Relaxed structures from a DFT study of these cases:
- the reaction Hf* + F* + CH3OH(g) → Hf(OCH3)* + HF(g) at a top Hf atom (originally bonded to 6 F) on HfF4(100)
- the reaction Hf(OCH3)* + 3 F* → Hf vacancy + HfF3(OCH3)(g) at a top Hf atom (originally bonded to 6 F) on HfF4(100)
- the reaction Hf* + 4 F* → Hf vacancy + HfF4(g) at a top Hf atom (originally bonded to 6 F) on HfF4(100)
- the reaction Hf* + 4 F* + CH3OH(g) → Hf vacancy + HfF3(OCH3)(g) + HF(g) at a top Hf atom (originally bonded to 6 F) on HfF4(100)
- the etch reaction HfF4(s) + CH3OH(g) → HfF3(OCH3)(g) + HF(g) of bulk HfF4 (C2/c)
- the reaction Hf* + F* + Si(CH3)3(OCH3)(g) → Hf(OCH3)* + SiF(CH3)3(g) at a top Hf atom (originally bonded to 6 F) on HfF4(100)
- the reaction Hf* + 4 F* + Si(CH3)3(OCH3)(g) → Hf vacancy + HfF3(OCH3)(g) + SiF(CH3)3(g) at a top Hf atom (originally bonded to 6 F) on HfF4(100)
- a top Hf atom (originally bonded to 6 F) carrying 1 OCH3 (the surface has 1 F fewer) on HfF4(100)

They can include metastable forms and reference structures, such as a clean host or a free molecule. Learned potentials proposed many of the starting structures, and made any amorphous part.

A slab (CF127H3Hf32O), relaxed in r2SCAN+rVV10 with the first 54 atoms held:
164
Lattice="12.5099 0 0 -3.1301 12.1119 0 0 0 32.5" pbc="T T F"
F 6.862 3.337 6
F -0.847 4.198 6.009
F -0.958 9.393 6
F 3.844 10.254 6.009
F 12.185 1.041 6.611
F 3.534 3.062 6.595
F 4.365 7.097 6.611
F 8.224 9.118 6.595
F 9.27 5.714 6.898
F 1.45 11.769 6.898
F 7.005 0.626 7.086
F -0.815 6.682 7.086
F 9.272 3.13 7.294
F 1.452 9.186 7.294
Hf 7.364 2.529 7.61
Hf 10.753 4.718 7.566
Hf -0.456 8.585 7.61
Hf 2.933 10.774 7.566
F 1.586 2.205 8.095
F 6.276 8.261 8.095
F 4.196 5.037 8.199
F 8.885 11.093 8.199
F 5.468 2.561 8.308
F 10.158 8.617 8.308
F 11.482 2.902 8.389
F 3.661 8.958 8.389
Hf -0.117 1.059 8.47
Hf 3.429 3.119 8.461
Hf 4.573 7.115 8.47
Hf 8.118 9.175 8.461
F 7.421 4.031 8.985
F -0.319 5.206 9.028
F -0.399 10.087 8.985
F 4.371 11.262 9.028
F 1.973 4.347 9.243
F 6.662 10.404 9.243
F 10.512 0.708 9.254
F 3.602 1.217 9.28
F 8.157 1.512 9.276
F 6.129 6.044 9.302
F 2.691 6.764 9.254
F 8.292 7.274 9.28
F 0.337 7.568 9.277
F -1.691 12.1 9.302
F 9.638 5.04 9.384
F 1.818 11.096 9.384
F 0.243 1.979 10.409
F 4.248 3.604 10.396
Hf 7.881 5.522 10.368
Hf 1.084 5.927 10.354
F 4.932 8.034 10.41
F 8.938 9.661 10.396
Hf 0.06 11.578 10.368
Hf 5.774 11.983 10.354
F 7.15 0.317 11.402
F 6.284 4.602 11.412
F 2.778 5.401 11.417
F -0.665 6.36 11.413
F -1.533 10.654 11.41
F 7.47 11.458 11.415
F 4.664 0.391 11.501
F 2.288 0.921 11.521
F 9.432 1.51 11.524
F 8.657 3.912 11.462
F 0.612 4.203 11.455
F 9.349 6.451 11.507
F 6.977 6.98 11.518
F 1.62 7.57 11.514
F 0.843 9.974 11.469
F 5.299 10.262 11.455
F 0.004 0.391 12.346
Hf 0.914 2.271 12.335
Hf 4.384 4.427 12.313
F 4.689 6.447 12.349
Hf 5.606 8.327 12.334
Hf 9.079 10.484 12.309
F 2.782 3.082 12.364
F 7.474 9.142 12.362
F 5.167 2.569 12.738
F 11.424 2.574 12.708
F 3.605 8.633 12.709
F 9.856 8.63 12.734
Hf 5.965 0.709 13.105
F 7.553 2.072 13.111
Hf 9.43 2.874 13.128
F 10.335 4.755 13.061
Hf 10.648 6.77 13.114
F -0.267 8.12 13.086
Hf 1.611 8.92 13.126
F 2.513 10.811 13.084
F 0.893 3.612 13.939
F 5.698 4.761 13.92
F -0.229 5.778 13.947
F 5.599 9.66 13.94
F -2.111 10.821 13.922
F 4.505 11.832 13.889
F 4.008 0.52 13.978
F 9.757 0.995 14.028
F 1.603 1.222 14.04
F 8.091 4.197 14.016
F 3.175 4.899 13.978
F 8.721 6.582 14.009
F 1.909 7.032 14.017
F 6.303 7.271 14.029
F 0.268 10.226 14.035
F 7.878 10.968 13.972
F 6.076 1.392 15.041
F 10.186 3.221 15.048
F -1.735 7.526 15.036
F 2.372 9.252 15.039
Hf 1.427 5.264 15.077
Hf 7.145 5.689 15.098
Hf 6.128 11.328 15.06
Hf -0.656 11.747 15.09
F 8.313 0.785 16.123
F 2.305 3.667 16.072
F 0.488 6.834 16.15
F 7.032 9.751 16.061
F 4.531 10.509 16.132
F 6.747 3.89 16.166
F -0.168 4.431 16.174
F 8.883 5.217 16.222
F 5.394 5.996 16.171
F -1.067 9.991 16.213
F 1.112 11.275 16.188
F -2.437 12.061 16.167
F 2.821 1.161 16.426
F 2.768 6.068 16.426
F 7.506 7.24 16.416
F 10.579 0.038 16.45
Hf 6.882 1.997 16.975
Hf 10.452 4.124 16.981
Hf -0.937 8.072 16.972
F 3.745 8.349 17.042
Hf 2.664 10.156 16.964
F 11.499 2.291 17.134
F 4.872 2.403 17.053
F 9.564 8.488 17.102
F 0.986 8.955 17.246
F 8.798 2.893 17.264
F 10.874 6.137 17.333
F 6.218 0.054 17.374
Hf 12.018 0.465 17.823
Hf 4.175 6.523 17.849
Hf 2.942 2.697 17.878
Hf 7.593 8.746 17.882
F 4.125 4.494 18.127
F 8.771 10.584 18.148
F 1.251 1.313 18.346
F 5.95 7.355 18.38
F 6.263 9.95 18.535
F 1.638 3.896 18.6
F 6.843 2.213 18.835
F -0.916 8.217 18.845
F 2.758 10.022 18.836
F 10.558 4.05 18.851
O 3.111 6.836 19.333
F 3.652 1.912 19.434
F 11.135 0.752 19.45
F 8.33 8.049 19.466
H 1.656 7.986 20.196
H 1.437 6.217 20.337
C 2.16 7.033 20.359
H 2.669 7.049 21.323

A slab (CF127H3Hf32O), relaxed in r2SCAN+rVV10 with the first 54 atoms held:
164
Lattice="12.5099 0 0 -3.1301 12.1119 0 0 0 32.5" pbc="T T F"
F 6.862 3.337 6
F -0.847 4.198 6.009
F -0.958 9.393 6
F 3.844 10.254 6.009
F 12.185 1.041 6.611
F 3.534 3.062 6.595
F 4.365 7.097 6.611
F 8.224 9.118 6.595
F 9.27 5.714 6.898
F 1.45 11.769 6.898
F 7.005 0.626 7.086
F -0.815 6.682 7.086
F 9.272 3.13 7.294
F 1.452 9.186 7.294
Hf 7.364 2.529 7.61
Hf 10.753 4.718 7.566
Hf -0.456 8.585 7.61
Hf 2.933 10.774 7.566
F 1.586 2.205 8.095
F 6.276 8.261 8.095
F 4.196 5.037 8.199
F 8.885 11.093 8.199
F 5.468 2.561 8.308
F 10.158 8.617 8.308
F 11.482 2.902 8.389
F 3.661 8.958 8.389
Hf -0.117 1.059 8.47
Hf 3.429 3.119 8.461
Hf 4.573 7.115 8.47
Hf 8.118 9.175 8.461
F 7.421 4.031 8.985
F -0.319 5.206 9.028
F -0.399 10.087 8.985
F 4.371 11.262 9.028
F 1.973 4.347 9.243
F 6.662 10.404 9.243
F 10.512 0.708 9.254
F 3.602 1.217 9.28
F 8.157 1.512 9.276
F 6.129 6.044 9.302
F 2.691 6.764 9.254
F 8.292 7.274 9.28
F 0.337 7.568 9.277
F -1.691 12.1 9.302
F 9.638 5.04 9.384
F 1.818 11.096 9.384
F 0.243 1.979 10.409
F 4.248 3.604 10.396
Hf 7.881 5.522 10.368
Hf 1.084 5.927 10.354
F 4.932 8.034 10.41
F 8.938 9.661 10.396
Hf 0.06 11.578 10.368
Hf 5.774 11.983 10.354
F 7.15 0.316 11.402
F 6.284 4.601 11.412
F 2.778 5.4 11.417
F -0.665 6.362 11.413
F -1.533 10.654 11.411
F 7.47 11.458 11.416
F 4.664 0.391 11.501
F 2.288 0.921 11.521
F 9.433 1.51 11.524
F 8.658 3.913 11.462
F 0.611 4.203 11.454
F 9.35 6.45 11.506
F 6.977 6.98 11.518
F 1.62 7.569 11.515
F 0.843 9.973 11.469
F 5.299 10.262 11.455
F 0.004 0.391 12.347
Hf 0.914 2.271 12.335
Hf 4.385 4.427 12.313
F 4.69 6.447 12.348
Hf 5.606 8.327 12.334
Hf 9.079 10.484 12.309
F 2.783 3.082 12.365
F 7.474 9.142 12.363
F 5.167 2.57 12.738
F 11.424 2.576 12.707
F 3.606 8.632 12.71
F 9.857 8.63 12.734
Hf 5.965 0.709 13.106
F 7.553 2.071 13.108
Hf 9.43 2.874 13.128
F 10.335 4.755 13.063
Hf 10.648 6.769 13.113
F -0.267 8.121 13.089
Hf 1.611 8.921 13.126
F 2.513 10.811 13.082
F 0.893 3.612 13.938
F 5.699 4.761 13.92
F -0.226 5.778 13.945
F 5.599 9.66 13.94
F -2.112 10.821 13.922
F 4.503 11.832 13.892
F 4.01 0.521 13.979
F 9.755 0.994 14.028
F 1.604 1.221 14.039
F 8.09 4.194 14.018
F 3.175 4.901 13.978
F 8.718 6.581 14.006
F 1.912 7.033 14.019
F 6.302 7.271 14.029
F 0.268 10.228 14.032
F 7.877 10.968 13.973
F 6.078 1.396 15.04
F 10.187 3.219 15.048
F -1.737 7.522 15.036
F 2.371 9.254 15.039
Hf 1.427 5.264 15.077
Hf 7.145 5.689 15.097
Hf 6.128 11.328 15.061
Hf -0.656 11.747 15.09
F 8.313 0.784 16.126
F 2.307 3.667 16.07
F 0.487 6.836 16.147
F 7.03 9.751 16.063
F 4.53 10.507 16.134
F 6.747 3.892 16.169
F -0.168 4.433 16.172
F 8.885 5.217 16.22
F 5.393 5.997 16.17
F -1.066 9.989 16.21
F 1.111 11.275 16.189
F -2.437 12.061 16.166
F 10.58 0.037 16.449
F 2.82 1.162 16.426
F 2.763 6.067 16.433
F 7.508 7.24 16.413
Hf 6.883 1.998 16.975
Hf 10.453 4.123 16.981
Hf -0.938 8.072 16.971
F 3.74 8.348 17.046
Hf 2.662 10.157 16.965
F 11.501 2.291 17.131
F 4.873 2.402 17.052
F 9.564 8.49 17.098
F 0.985 8.956 17.247
F 8.799 2.894 17.264
F 10.874 6.137 17.333
F 6.217 0.054 17.372
Hf 12.018 0.464 17.823
Hf 4.177 6.523 17.849
Hf 2.942 2.697 17.877
Hf 7.595 8.745 17.882
F 4.125 4.493 18.124
F 8.773 10.584 18.149
F 1.25 1.312 18.347
F 5.954 7.355 18.375
F 6.268 9.949 18.54
F 1.638 3.896 18.597
F 6.842 2.213 18.836
F 10.561 4.049 18.85
F -0.918 8.215 18.845
F 2.759 10.026 18.838
F 11.131 0.754 19.448
F 3.652 1.911 19.432
O 3.136 6.834 19.351
F 8.334 8.042 19.462
H 1.334 6.452 20.247
C 2.236 7.04 20.42
H 1.987 8.099 20.473
H 2.706 6.721 21.35

A slab (CF127H3Hf32O), relaxed in r2SCAN+rVV10 with the first 54 atoms held:
164
Lattice="12.5099 0 0 -3.1301 12.1119 0 0 0 32.5" pbc="T T F"
F 6.862 3.337 6
F -0.847 4.198 6.009
F -0.958 9.393 6
F 3.844 10.254 6.009
F 12.185 1.041 6.611
F 3.534 3.062 6.595
F 4.365 7.097 6.611
F 8.224 9.118 6.595
F 9.27 5.714 6.898
F 1.45 11.769 6.898
F 7.005 0.626 7.086
F -0.815 6.682 7.086
F 9.272 3.13 7.294
F 1.452 9.186 7.294
Hf 7.364 2.529 7.61
Hf 10.753 4.718 7.566
Hf -0.456 8.585 7.61
Hf 2.933 10.774 7.566
F 1.586 2.205 8.095
F 6.276 8.261 8.095
F 4.196 5.037 8.199
F 8.885 11.093 8.199
F 5.468 2.561 8.308
F 10.158 8.617 8.308
F 11.482 2.902 8.389
F 3.661 8.958 8.389
Hf -0.117 1.059 8.47
Hf 3.429 3.119 8.461
Hf 4.573 7.115 8.47
Hf 8.118 9.175 8.461
F 7.421 4.031 8.985
F -0.319 5.206 9.028
F -0.399 10.087 8.985
F 4.371 11.262 9.028
F 1.973 4.347 9.243
F 6.662 10.404 9.243
F 10.512 0.708 9.254
F 3.602 1.217 9.28
F 8.157 1.512 9.276
F 6.129 6.044 9.302
F 2.691 6.764 9.254
F 8.292 7.274 9.28
F 0.337 7.568 9.277
F -1.691 12.1 9.302
F 9.638 5.04 9.384
F 1.818 11.096 9.384
F 0.243 1.979 10.409
F 4.248 3.604 10.396
Hf 7.881 5.522 10.368
Hf 1.084 5.927 10.354
F 4.932 8.034 10.41
F 8.938 9.661 10.396
Hf 0.06 11.578 10.368
Hf 5.774 11.983 10.354
F 7.151 0.316 11.402
F 6.284 4.602 11.412
F 2.778 5.4 11.417
F -0.664 6.361 11.413
F -1.533 10.655 11.411
F 7.47 11.458 11.416
F 4.664 0.391 11.501
F 2.288 0.922 11.521
F 9.432 1.509 11.524
F 8.657 3.912 11.463
F 0.612 4.203 11.454
F 9.351 6.45 11.505
F 6.978 6.98 11.518
F 1.62 7.569 11.515
F 0.842 9.973 11.468
F 5.299 10.261 11.455
F 0.004 0.391 12.347
Hf 0.915 2.272 12.335
Hf 4.385 4.427 12.313
F 4.69 6.447 12.348
Hf 5.606 8.327 12.334
Hf 9.079 10.484 12.309
F 2.783 3.083 12.367
F 7.474 9.142 12.364
F 5.168 2.57 12.738
F 11.424 2.575 12.707
F 3.606 8.632 12.71
F 9.857 8.629 12.733
Hf 5.965 0.709 13.106
F 7.553 2.07 13.11
Hf 9.43 2.874 13.129
F 10.335 4.755 13.062
Hf 10.648 6.769 13.113
F -0.267 8.12 13.087
Hf 1.611 8.921 13.126
F 2.513 10.811 13.082
F 0.892 3.613 13.938
F 5.698 4.761 13.92
F -0.228 5.778 13.947
F 5.599 9.661 13.941
F -2.112 10.82 13.923
F 4.503 11.831 13.893
F 4.01 0.521 13.978
F 9.755 0.994 14.029
F 1.604 1.222 14.039
F 8.091 4.193 14.019
F 3.175 4.904 13.977
F 8.718 6.579 14.006
F 1.911 7.033 14.02
F 6.301 7.271 14.029
F 0.267 10.227 14.032
F 7.877 10.969 13.973
F 6.075 1.396 15.042
F 10.189 3.219 15.048
F -1.738 7.525 15.035
F 2.37 9.254 15.038
Hf 1.427 5.264 15.077
Hf 7.145 5.688 15.098
Hf 6.128 11.328 15.061
Hf -0.656 11.747 15.089
F 8.311 0.783 16.125
F 2.314 3.665 16.062
F 0.486 6.837 16.145
F 7.03 9.751 16.062
F 4.53 10.506 16.135
F 6.746 3.892 16.17
F -0.165 4.43 16.175
F 8.884 5.216 16.221
F 5.394 5.997 16.174
F -1.067 9.992 16.212
F 1.111 11.274 16.188
F -2.437 12.063 16.165
F 2.824 1.161 16.424
F 2.756 6.065 16.442
F 7.51 7.241 16.411
F 10.578 0.038 16.454
Hf 6.882 1.998 16.976
Hf 10.453 4.123 16.981
Hf -0.938 8.072 16.97
F 3.739 8.345 17.038
Hf 2.663 10.156 16.964
F 11.499 2.291 17.14
F 4.873 2.406 17.06
F 9.565 8.489 17.098
F 0.985 8.956 17.249
F 8.798 2.892 17.262
F 10.875 6.138 17.329
F 6.215 0.054 17.373
Hf 12.021 0.463 17.825
Hf 2.938 2.698 17.875
Hf 4.176 6.526 17.851
Hf 7.596 8.745 17.881
F 4.115 4.498 18.134
F 8.777 10.582 18.146
F 1.255 1.308 18.344
F 5.956 7.359 18.369
F 6.272 9.952 18.54
F 1.622 3.893 18.58
F 6.847 2.209 18.837
F -0.919 8.212 18.844
F 2.769 10.021 18.836
F 10.553 4.054 18.851
F 3.644 1.924 19.438
O 3.162 6.862 19.366
F 11.151 0.747 19.46
F 8.335 8.043 19.462
H 1.297 6.915 20.212
C 2.332 7.137 20.474
H 2.427 8.19 20.736
H 2.635 6.512 21.315

A slab (CF127H3Hf32O), relaxed in r2SCAN+rVV10 with the first 54 atoms held:
164
Lattice="12.5099 0 0 -3.1301 12.1119 0 0 0 32.5" pbc="T T F"
F 6.862 3.337 6
F -0.847 4.198 6.009
F -0.958 9.393 6
F 3.844 10.254 6.009
F 12.185 1.041 6.611
F 3.534 3.062 6.595
F 4.365 7.097 6.611
F 8.224 9.118 6.595
F 9.27 5.714 6.898
F 1.45 11.769 6.898
F 7.005 0.626 7.086
F -0.815 6.682 7.086
F 9.272 3.13 7.294
F 1.452 9.186 7.294
Hf 7.364 2.529 7.61
Hf 10.753 4.718 7.566
Hf -0.456 8.585 7.61
Hf 2.933 10.774 7.566
F 1.586 2.205 8.095
F 6.276 8.261 8.095
F 4.196 5.037 8.199
F 8.885 11.093 8.199
F 5.468 2.561 8.308
F 10.158 8.617 8.308
F 11.482 2.902 8.389
F 3.661 8.958 8.389
Hf -0.117 1.059 8.47
Hf 3.429 3.119 8.461
Hf 4.573 7.115 8.47
Hf 8.118 9.175 8.461
F 7.421 4.031 8.985
F -0.319 5.206 9.028
F -0.399 10.087 8.985
F 4.371 11.262 9.028
F 1.973 4.347 9.243
F 6.662 10.404 9.243
F 10.512 0.708 9.254
F 3.602 1.217 9.28
F 8.157 1.512 9.276
F 6.129 6.044 9.302
F 2.691 6.764 9.254
F 8.292 7.274 9.28
F 0.337 7.568 9.277
F -1.691 12.1 9.302
F 9.638 5.04 9.384
F 1.818 11.096 9.384
F 0.243 1.979 10.409
F 4.248 3.604 10.396
Hf 7.881 5.522 10.368
Hf 1.084 5.927 10.354
F 4.932 8.034 10.41
F 8.938 9.661 10.396
Hf 0.06 11.578 10.368
Hf 5.774 11.983 10.354
F 7.152 0.313 11.404
F 6.285 4.601 11.411
F 2.779 5.401 11.413
F -0.667 6.361 11.407
F -1.536 10.654 11.41
F 7.468 11.458 11.419
F 4.665 0.393 11.501
F 2.287 0.919 11.521
F 9.435 1.512 11.52
F 8.66 3.915 11.467
F 0.612 4.204 11.456
F 9.351 6.448 11.506
F 6.978 6.98 11.517
F 1.619 7.57 11.514
F 0.841 9.976 11.471
F 5.299 10.262 11.456
Hf 0.916 2.271 12.336
Hf 4.384 4.427 12.309
F 4.691 6.447 12.346
Hf 5.605 8.328 12.333
Hf 9.077 10.484 12.312
F 0.001 0.391 12.352
F 2.783 3.081 12.36
F 7.472 9.143 12.361
F 5.167 2.571 12.735
F 11.425 2.578 12.708
F 3.606 8.634 12.709
F 9.852 8.628 12.738
Hf 5.963 0.71 13.107
F 7.554 2.068 13.104
Hf 9.432 2.869 13.129
F 10.332 4.755 13.076
Hf 10.653 6.768 13.11
F -0.269 8.125 13.081
Hf 1.612 8.922 13.13
F 2.512 10.811 13.081
F 0.901 3.607 13.942
F 5.701 4.76 13.918
F -0.213 5.778 13.927
F 5.599 9.662 13.946
F -2.11 10.819 13.92
F 4.492 11.833 13.906
F 4.013 0.516 13.983
F 9.752 0.984 14.021
F 1.609 1.218 14.036
F 8.09 4.184 14.026
F 3.175 4.904 13.967
F 8.711 6.58 14.001
F 1.911 7.039 14.015
F 6.3 7.272 14.025
F 0.271 10.223 14.041
F 7.877 10.956 13.985
F 6.07 1.425 15.037
F -1.729 7.502 15.033
F 2.381 9.252 15.045
F 10.187 3.207 15.05
Hf 1.43 5.27 15.077
Hf 7.149 5.687 15.085
Hf 6.122 11.329 15.069
Hf -0.66 11.743 15.092
F 8.303 0.789 16.125
F 2.327 3.686 16.073
F 5.371 6.016 16.147
F 7.006 9.758 16.101
F 4.522 10.515 16.145
F 6.738 3.921 16.184
F -0.171 4.431 16.16
F 8.894 5.231 16.213
F 0.491 6.831 16.153
F -1.076 9.986 16.208
F 1.099 11.274 16.198
F -2.44 12.068 16.159
F 10.576 0.051 16.445
F 2.82 1.168 16.422
F 2.795 6.094 16.39
F 7.461 7.236 16.411
Hf 6.872 2.011 16.971
Hf 10.455 4.123 16.981
Hf -0.944 8.071 16.979
Hf 2.655 10.162 16.974
F 4.862 2.446 17.061
F 3.776 8.359 17.08
F 9.545 8.463 17.058
F 11.509 2.296 17.153
F 8.787 2.902 17.245
F 0.987 8.956 17.249
F 10.885 6.133 17.35
F 6.197 0.074 17.358
Hf 12.016 0.453 17.828
Hf 4.212 6.522 17.828
Hf 2.918 2.686 17.882
Hf 7.583 8.709 17.89
F 8.763 10.58 18.129
F 4.075 4.526 18.182
F 1.263 1.266 18.36
F 1.572 3.852 18.562
O 6.003 7.216 18.56
F 6.267 9.896 18.605
F 6.841 2.225 18.833
F -0.97 8.276 18.839
F 2.781 10.057 18.84
F 10.509 4.049 18.851
F 3.008 6.867 19.235
F 11.11 0.74 19.443
F 3.659 1.949 19.444
F 8.444 8.118 19.463
C 5.967 7.018 20.01
H 5.16 6.326 20.275
H 6.914 6.591 20.326
H 5.788 7.973 20.502
